Relaxed structures from a DFT study of cyclo[CH2CH2CH2CH2CH2CH2CH2CH2] adsorbed on Rh(211)

They can include metastable forms and reference structures, such as a clean host or a free molecule. Learned potentials proposed many of the starting structures, and made any amorphous part.

A slab (C8H16Rh72), relaxed in rev-vdW-DF2 with the first 36 atoms held:
96
Lattice="10.4379 0 0 -2.0876 10.227 0 0 0 27.5" pbc="T T F"
Rh 9.394 0.852 6
Rh 7.307 2.557 6
Rh 5.219 4.261 6
Rh 3.131 5.966 6
Rh 1.044 7.67 6
Rh -1.044 9.375 6
Rh 3.479 0 6.778
Rh 1.392 1.704 6.778
Rh -0.696 3.409 6.778
Rh 7.654 5.114 6.778
Rh 5.567 6.818 6.778
Rh 3.479 8.523 6.778
Rh 5.915 0.852 7.556
Rh 3.827 2.557 7.556
Rh 1.74 4.261 7.556
Rh -0.348 5.966 7.556
Rh 8.002 7.67 7.556
Rh 5.915 9.375 7.556
Rh 0 0 8.334
Rh 8.35 1.704 8.334
Rh 6.263 3.409 8.334
Rh 4.175 5.114 8.334
Rh 2.088 6.818 8.334
Rh 0 8.523 8.334
Rh 2.436 0.852 9.112
Rh 0.348 2.557 9.112
Rh 8.698 4.261 9.112
Rh 6.611 5.966 9.112
Rh 4.523 7.67 9.112
Rh 2.436 9.375 9.112
Rh 6.959 0 9.89
Rh 4.871 1.704 9.89
Rh 2.783 3.409 9.89
Rh 0.696 5.114 9.89
Rh -1.392 6.818 9.89
Rh 6.959 8.523 9.89
Rh 9.384 0.837 10.654
Rh 7.295 2.544 10.654
Rh 5.207 4.248 10.655
Rh 3.12 5.952 10.657
Rh 1.032 7.655 10.658
Rh -1.054 9.36 10.655
Rh 1.372 1.681 11.393
Rh 9.723 3.384 11.396
Rh 7.636 5.088 11.396
Rh 5.547 6.795 11.394
Rh 3.46 8.498 11.394
Rh 1.373 10.202 11.393
Rh 5.913 0.848 12.177
Rh 3.823 2.557 12.178
Rh 1.736 4.263 12.182
Rh -0.346 5.959 12.183
Rh 8.002 7.666 12.176
Rh 5.91 9.373 12.179
Rh 8.347 1.698 13.022
Rh 6.256 3.407 13.036
Rh 4.173 5.115 13.042
Rh 2.09 6.819 13.039
Rh 0.002 8.519 13.042
Rh 8.35 10.219 13.036
Rh 2.432 0.834 13.688
Rh 0.342 2.538 13.691
Rh 8.682 4.251 13.699
Rh 6.598 5.957 13.692
Rh 4.515 7.665 13.696
Rh 2.432 9.364 13.696
Rh 4.835 1.659 14.413
Rh 2.759 3.355 14.418
Rh 0.658 5.081 14.428
Rh 8.998 6.785 14.415
Rh 6.924 8.479 14.414
Rh 4.847 10.196 14.427
H -0.14 1.925 15.798
H 8.701 3.444 15.864
H 7.748 1.256 16.33
H 7.008 3.518 16.325
H 0.128 4.572 16.38
H 0.856 0.824 16.73
H 1.974 2.906 16.694
C 8.015 3.331 16.741
C 0.202 1.704 16.843
C 8.067 1.878 17.206
H 8.173 5.399 17.219
C 1.07 2.858 17.348
C 0.469 4.264 17.415
H 9.327 0.229 17.726
C 9.415 1.328 17.699
C 8.323 4.438 17.748
H 1.278 4.965 17.672
H 7.297 1.707 17.98
H 1.452 2.6 18.354
C -0.714 4.458 18.383
H 7.569 4.417 18.556
H 9.592 1.636 18.743
H -0.601 5.429 18.892
H -0.644 3.699 19.178

A slab (C8H16Rh72), relaxed in rev-vdW-DF2 with the first 36 atoms held:
96
Lattice="10.4379 0 0 -2.0876 10.227 0 0 0 27.5" pbc="T T F"
Rh 9.394 0.852 6
Rh 7.307 2.557 6
Rh 5.219 4.261 6
Rh 3.131 5.966 6
Rh 1.044 7.67 6
Rh -1.044 9.375 6
Rh 3.479 0 6.778
Rh 1.392 1.704 6.778
Rh -0.696 3.409 6.778
Rh 7.654 5.114 6.778
Rh 5.567 6.818 6.778
Rh 3.479 8.523 6.778
Rh 5.915 0.852 7.556
Rh 3.827 2.557 7.556
Rh 1.74 4.261 7.556
Rh -0.348 5.966 7.556
Rh 8.002 7.67 7.556
Rh 5.915 9.375 7.556
Rh 0 0 8.334
Rh 8.35 1.704 8.334
Rh 6.263 3.409 8.334
Rh 4.175 5.114 8.334
Rh 2.088 6.818 8.334
Rh 0 8.523 8.334
Rh 2.436 0.852 9.112
Rh 0.348 2.557 9.112
Rh 8.698 4.261 9.112
Rh 6.611 5.966 9.112
Rh 4.523 7.67 9.112
Rh 2.436 9.375 9.112
Rh 6.959 0 9.89
Rh 4.871 1.704 9.89
Rh 2.783 3.409 9.89
Rh 0.696 5.114 9.89
Rh -1.392 6.818 9.89
Rh 6.959 8.523 9.89
Rh 9.381 0.84 10.655
Rh 7.294 2.543 10.658
Rh 5.208 4.247 10.658
Rh 3.122 5.951 10.655
Rh 1.034 7.653 10.653
Rh -1.059 9.362 10.654
Rh 1.372 1.682 11.393
Rh 9.72 3.387 11.395
Rh 7.634 5.088 11.397
Rh 5.55 6.792 11.396
Rh 3.461 8.499 11.394
Rh 1.373 10.204 11.395
Rh 5.913 0.853 12.178
Rh 3.828 2.555 12.177
Rh 1.735 4.261 12.177
Rh -0.357 5.967 12.187
Rh 8.006 7.661 12.188
Rh 5.916 9.37 12.177
Rh 10.437 -0.001 13.04
Rh 8.348 1.704 13.042
Rh 6.261 3.407 13.047
Rh 4.175 5.112 13.042
Rh 2.087 6.817 13.04
Rh 0.003 8.526 13.012
Rh 2.425 0.845 13.692
Rh 0.338 2.543 13.692
Rh 8.692 4.25 13.694
Rh 6.601 5.957 13.695
Rh 4.512 7.658 13.693
Rh 2.43 9.363 13.694
Rh 4.832 1.659 14.425
Rh 2.746 3.37 14.412
Rh 0.674 5.059 14.413
Rh 9.028 6.795 14.442
Rh 6.91 8.49 14.414
Rh 4.839 10.182 14.412
H -0.324 8.135 15.907
H 1.751 0.087 16.038
H 1.802 8.625 16.048
H 9.018 6.749 16.447
H 4.059 0.815 16.636
H 0.872 6.217 16.824
C -0.748 7.602 16.792
H 7.965 8.855 16.817
C 2.013 0.352 17.087
C 1.993 8.945 17.098
H 1.834 1.439 17.15
H 3.091 9.023 17.168
C 3.51 0.123 17.318
C 0.404 6.929 17.539
C -1.671 8.569 17.534
C 1.506 7.856 18.075
C -1.028 9.86 18.064
H 0.235 0.314 18.33
H 3.766 0.453 18.343
H 0.003 6.314 18.363
H 2.357 7.213 18.351
H 8.259 8.039 18.359
H 1.178 8.33 19.015
H -0.497 9.658 19.009

A slab (C8H16Rh72), relaxed in rev-vdW-DF2 with the first 36 atoms held:
96
Lattice="10.4379 0 0 -2.0876 10.227 0 0 0 27.5" pbc="T T F"
Rh 9.394 0.852 6
Rh 7.307 2.557 6
Rh 5.219 4.261 6
Rh 3.131 5.966 6
Rh 1.044 7.67 6
Rh -1.044 9.375 6
Rh 3.479 0 6.778
Rh 1.392 1.704 6.778
Rh -0.696 3.409 6.778
Rh 7.654 5.114 6.778
Rh 5.567 6.818 6.778
Rh 3.479 8.523 6.778
Rh 5.915 0.852 7.556
Rh 3.827 2.557 7.556
Rh 1.74 4.261 7.556
Rh -0.348 5.966 7.556
Rh 8.002 7.67 7.556
Rh 5.915 9.375 7.556
Rh 0 0 8.334
Rh 8.35 1.704 8.334
Rh 6.263 3.409 8.334
Rh 4.175 5.114 8.334
Rh 2.088 6.818 8.334
Rh 0 8.523 8.334
Rh 2.436 0.852 9.112
Rh 0.348 2.557 9.112
Rh 8.698 4.261 9.112
Rh 6.611 5.966 9.112
Rh 4.523 7.67 9.112
Rh 2.436 9.375 9.112
Rh 6.959 0 9.89
Rh 4.871 1.704 9.89
Rh 2.783 3.409 9.89
Rh 0.696 5.114 9.89
Rh -1.392 6.818 9.89
Rh 6.959 8.523 9.89
Rh 9.384 0.838 10.654
Rh 7.295 2.544 10.654
Rh 5.207 4.248 10.655
Rh 3.119 5.95 10.658
Rh 1.031 7.656 10.658
Rh -1.054 9.36 10.655
Rh 1.371 1.682 11.394
Rh 9.723 3.386 11.398
Rh 7.637 5.089 11.394
Rh 5.546 6.795 11.393
Rh 3.46 8.499 11.394
Rh 1.373 10.202 11.393
Rh 5.914 0.849 12.177
Rh 3.822 2.556 12.177
Rh 1.733 4.263 12.187
Rh -0.345 5.96 12.186
Rh 8.004 7.665 12.178
Rh 5.911 9.373 12.177
Rh 8.346 1.699 13.024
Rh 6.256 3.407 13.037
Rh 4.17 5.115 13.042
Rh 2.089 6.82 13.035
Rh 0.003 8.518 13.042
Rh 8.349 10.22 13.039
Rh 2.43 0.834 13.692
Rh 0.345 2.532 13.695
Rh 8.675 4.253 13.696
Rh 6.593 5.957 13.691
Rh 4.514 7.664 13.695
Rh 2.431 9.365 13.695
Rh 4.835 1.659 14.412
Rh 2.765 3.349 14.415
Rh 0.671 5.08 14.435
Rh 8.99 6.789 14.416
Rh 6.921 8.479 14.413
Rh 4.842 10.192 14.425
H 8.239 3.768 15.907
H -0.085 2.019 15.968
H -0.076 4.175 16.065
H 7.983 1.321 16.229
H 0.991 5.49 16.749
H 6.839 3.302 16.842
H 10.122 0.582 16.934
C 7.939 3.356 16.904
C 9.97 1.674 16.96
C 8.462 1.924 17.037
C 0.297 4.663 17.017
H 9.13 6.067 16.991
H 1.973 3.35 17.1
C -0.929 5.285 17.686
C 1.108 3.595 17.751
H 8.084 1.501 17.988
C 8.34 4.343 18.018
C 0.384 2.282 18.091
H 7.475 4.982 18.258
H 1.159 1.557 18.385
H -0.616 5.821 18.6
H 1.535 4.029 18.673
H 8.557 3.78 18.941
H -0.246 2.418 18.986

A slab (C8H16Rh72), relaxed in rev-vdW-DF2 with the first 36 atoms held:
96
Lattice="10.4379 0 0 -2.0876 10.227 0 0 0 27.5" pbc="T T F"
Rh 9.394 0.852 6
Rh 7.307 2.557 6
Rh 5.219 4.261 6
Rh 3.131 5.966 6
Rh 1.044 7.67 6
Rh -1.044 9.375 6
Rh 3.479 0 6.778
Rh 1.392 1.704 6.778
Rh -0.696 3.409 6.778
Rh 7.654 5.114 6.778
Rh 5.567 6.818 6.778
Rh 3.479 8.523 6.778
Rh 5.915 0.852 7.556
Rh 3.827 2.557 7.556
Rh 1.74 4.261 7.556
Rh -0.348 5.966 7.556
Rh 8.002 7.67 7.556
Rh 5.915 9.375 7.556
Rh 0 0 8.334
Rh 8.35 1.704 8.334
Rh 6.263 3.409 8.334
Rh 4.175 5.114 8.334
Rh 2.088 6.818 8.334
Rh 0 8.523 8.334
Rh 2.436 0.852 9.112
Rh 0.348 2.557 9.112
Rh 8.698 4.261 9.112
Rh 6.611 5.966 9.112
Rh 4.523 7.67 9.112
Rh 2.436 9.375 9.112
Rh 6.959 0 9.89
Rh 4.871 1.704 9.89
Rh 2.783 3.409 9.89
Rh 0.696 5.114 9.89
Rh -1.392 6.818 9.89
Rh 6.959 8.523 9.89
Rh 9.384 0.838 10.655
Rh 7.297 2.539 10.653
Rh 5.205 4.248 10.655
Rh 3.118 5.954 10.655
Rh 1.032 7.657 10.657
Rh -1.054 9.361 10.656
Rh 1.374 1.679 11.397
Rh 9.724 3.385 11.395
Rh 7.634 5.091 11.397
Rh 5.549 6.795 11.396
Rh 3.458 8.501 11.395
Rh 1.37 10.203 11.397
Rh 5.903 0.855 12.187
Rh 3.828 2.549 12.188
Rh 1.743 4.253 12.181
Rh -0.349 5.964 12.175
Rh 8.003 7.669 12.175
Rh 5.911 9.375 12.174
Rh 8.35 1.704 13.043
Rh 6.268 3.41 13.012
Rh 4.173 5.113 13.035
Rh 2.087 6.817 13.044
Rh 0 8.521 13.045
Rh 8.349 10.224 13.041
Rh 2.424 0.841 13.696
Rh 0.332 2.544 13.694
Rh 8.693 4.252 13.698
Rh 6.606 5.956 13.703
Rh 4.513 7.658 13.69
Rh 2.429 9.365 13.693
Rh 4.869 1.67 14.443
Rh 2.726 3.382 14.416
Rh 0.657 5.071 14.413
Rh 9.02 6.777 14.415
Rh 6.924 8.485 14.413
Rh 4.847 10.169 14.41
H 5.437 3.198 15.867
H 5.998 5.164 15.877
H 7.791 3.519 16.23
H 4.892 1.543 16.474
H 6.342 6.705 16.644
H 3.2 3.422 16.684
H 3.928 5.956 16.749
C 5.199 2.592 16.776
C 6.065 5.659 16.875
C 7.543 3.554 17.313
H 6.969 1.496 17.354
C 3.971 3.199 17.467
H 8.126 5.592 17.501
C 4.673 5.705 17.527
C 6.499 2.466 17.593
C 7.206 5.007 17.677
H 8.474 3.274 17.836
H 3.513 2.431 18.114
H 4.663 6.549 18.239
C 4.212 4.462 18.291
H 6.255 2.43 18.67
H 3.268 4.709 18.804
H 7.002 5.092 18.76
H 4.932 4.232 19.096

A slab (C8H16Rh72), relaxed in rev-vdW-DF2 with the first 36 atoms held:
96
Lattice="10.4379 0 0 -2.0876 10.227 0 0 0 27.5" pbc="T T F"
Rh 9.394 0.852 6
Rh 7.307 2.557 6
Rh 5.219 4.261 6
Rh 3.131 5.966 6
Rh 1.044 7.67 6
Rh -1.044 9.375 6
Rh 3.479 0 6.778
Rh 1.392 1.704 6.778
Rh -0.696 3.409 6.778
Rh 7.654 5.114 6.778
Rh 5.567 6.818 6.778
Rh 3.479 8.523 6.778
Rh 5.915 0.852 7.556
Rh 3.827 2.557 7.556
Rh 1.74 4.261 7.556
Rh -0.348 5.966 7.556
Rh 8.002 7.67 7.556
Rh 5.915 9.375 7.556
Rh 0 0 8.334
Rh 8.35 1.704 8.334
Rh 6.263 3.409 8.334
Rh 4.175 5.114 8.334
Rh 2.088 6.818 8.334
Rh 0 8.523 8.334
Rh 2.436 0.852 9.112
Rh 0.348 2.557 9.112
Rh 8.698 4.261 9.112
Rh 6.611 5.966 9.112
Rh 4.523 7.67 9.112
Rh 2.436 9.375 9.112
Rh 6.959 0 9.89
Rh 4.871 1.704 9.89
Rh 2.783 3.409 9.89
Rh 0.696 5.114 9.89
Rh -1.392 6.818 9.89
Rh 6.959 8.523 9.89
Rh 9.381 0.84 10.655
Rh 7.295 2.543 10.658
Rh 5.208 4.247 10.658
Rh 3.122 5.951 10.655
Rh 1.034 7.653 10.653
Rh -1.059 9.362 10.653
Rh 1.372 1.682 11.393
Rh 9.72 3.387 11.396
Rh 7.634 5.088 11.397
Rh 5.55 6.792 11.396
Rh 3.461 8.499 11.393
Rh 1.373 10.204 11.395
Rh 5.913 0.853 12.178
Rh 3.828 2.555 12.178
Rh 1.735 4.261 12.177
Rh -0.357 5.967 12.187
Rh 8.006 7.661 12.188
Rh 5.916 9.37 12.177
Rh 10.437 -0.001 13.04
Rh 8.348 1.704 13.042
Rh 6.261 3.407 13.047
Rh 4.175 5.112 13.042
Rh 2.087 6.817 13.04
Rh 0.003 8.526 13.012
Rh 2.425 0.845 13.693
Rh 0.338 2.543 13.692
Rh 8.692 4.25 13.695
Rh 6.601 5.957 13.695
Rh 4.512 7.658 13.692
Rh 2.431 9.363 13.693
Rh 4.833 1.658 14.425
Rh 2.746 3.37 14.412
Rh 0.675 5.059 14.413
Rh 9.029 6.796 14.442
Rh 6.91 8.49 14.414
Rh 4.84 10.182 14.412
H -0.31 8.141 15.901
H 1.791 0.095 16.036
H 1.824 8.607 16.037
H 9.018 6.768 16.445
H 4.11 0.794 16.625
H 0.869 6.209 16.812
C -0.736 7.613 16.787
H 7.992 8.886 16.82
C 2.059 0.355 17.085
C 2.022 8.924 17.086
H 1.895 1.444 17.151
H 3.121 8.99 17.153
C 3.555 0.108 17.309
C 0.411 6.925 17.529
C -1.646 8.589 17.533
C 1.525 7.839 18.063
C -0.985 9.872 18.064
H 0.286 0.335 18.333
H 3.82 0.435 18.333
H 2.37 7.186 18.335
H 0.005 6.313 18.354
H 8.282 8.064 18.36
H 1.206 8.315 19.005
H -0.454 9.662 19.006
